Relaxed crystal structures

CsBi(SO4)2 (P-3), relaxed in r2SCAN:
{"group": "P-3", "cell": {"a": 5.16, "c": 9.076}, "sites": [["Cs", "1a", 0, 0, 0], ["Bi", "1b", 0, 0, 0.5], ["S", "2d", "1/3", "2/3", 0.2837], ["O", "2d", "1/3", "2/3", 0.1238], ["O", "6g", 0.0689, 0.3886, 0.3408]]}

KBiPt2O6 (C2/m), relaxed in r2SCAN:
{"group": "C2/m", "cell": {"a": 5.651, "b": 9.542, "c": 6.698, "beta": 104.5}, "sites": [["Bi", "2a", 0, 0, 0], ["Pt", "4g", 0, 0.3321, 0], ["K", "2d", 0, 0.5, 0.5], ["O", "4i", 0.6806, 0, 0.1636], ["O", "8j", 0.2396, 0.1838, 0.1669]]}

Bi2ThO4F2 (C2/m), relaxed in r2SCAN:
{"group": "I2/m", "cell": {"a": 3.987, "b": 3.864, "c": 17.837, "beta": 92.72}, "sites": [["Th", "2a", 0, 0, 0], ["Bi", "4i", 0.9294, 0, 0.3512], ["O", "4i", 0.5096, 0, 0.0771], ["O", "4i", 0.5073, 0, 0.5797], ["F", "4i", 0.9195, 0, 0.2043]]}

Bi2ThO4F2 (C2/m), relaxed in r2SCAN:
{"group": "C2/m", "cell": {"a": 5.583, "b": 5.583, "c": 9.519, "beta": 109.7}, "sites": [["Th", "2a", 0, 0, 0], ["Bi", "4i", 0.7086, 0, 0.2957], ["O", "8j", 0.3286, 0.2536, 0.1548], ["F", "4i", 0.1466, 0, 0.4068]]}

Bi2GeTeO8 (P-1), relaxed in r2SCAN:
{"group": "P-1", "cell": {"a": 6.383, "b": 4.81, "c": 5.391, "alpha": 90.08, "beta": 103.65, "gamma": 66.94}, "sites": [["Ge", "1d", 0.5, 0, 0], ["Te", "1h", 0.5, 0.5, 0.5], ["Bi", "2i", 0.0003, 0.2525, 0.2388], ["O", "2i", 0.3798, 0.8517, 0.6829], ["O", "2i", 0.3822, 0.7699, 0.1842], ["O", "2i", 0.2017, 0.2985, 0.9579], ["O", "2i", 0.1914, 0.5035, 0.4522]]}

Bi2SiTeO8 (P-1), relaxed in r2SCAN:
{"group": "P-1", "cell": {"a": 6.32, "b": 4.729, "c": 5.291, "alpha": 90.22, "beta": 103.36, "gamma": 66.61}, "sites": [["Si", "1d", 0.5, 0, 0], ["Te", "1h", 0.5, 0.5, 0.5], ["Bi", "2i", -0.0039, 0.2511, 0.234], ["O", "2i", 0.3825, 0.8557, 0.693], ["O", "2i", 0.3935, 0.7776, 0.1829], ["O", "2i", 0.2167, 0.293, 0.9599], ["O", "2i", 0.183, 0.5214, 0.4399]]}

Bi2GeTeO8 (P-1), relaxed in PBEsol:
{"group": "P-1", "cell": {"a": 6.362, "b": 4.824, "c": 5.397, "alpha": 90.11, "beta": 104.09, "gamma": 66.82}, "sites": [["Ge", "1d", 0.5, 0, 0], ["Te", "1h", 0.5, 0.5, 0.5], ["Bi", "2i", -0.0016, 0.2485, 0.238], ["O", "2i", 0.374, 0.8575, 0.6787], ["O", "2i", 0.3765, 0.7695, 0.1792], ["O", "2i", 0.2007, 0.2981, 0.9588], ["O", "2i", 0.1894, 0.504, 0.4532]]}
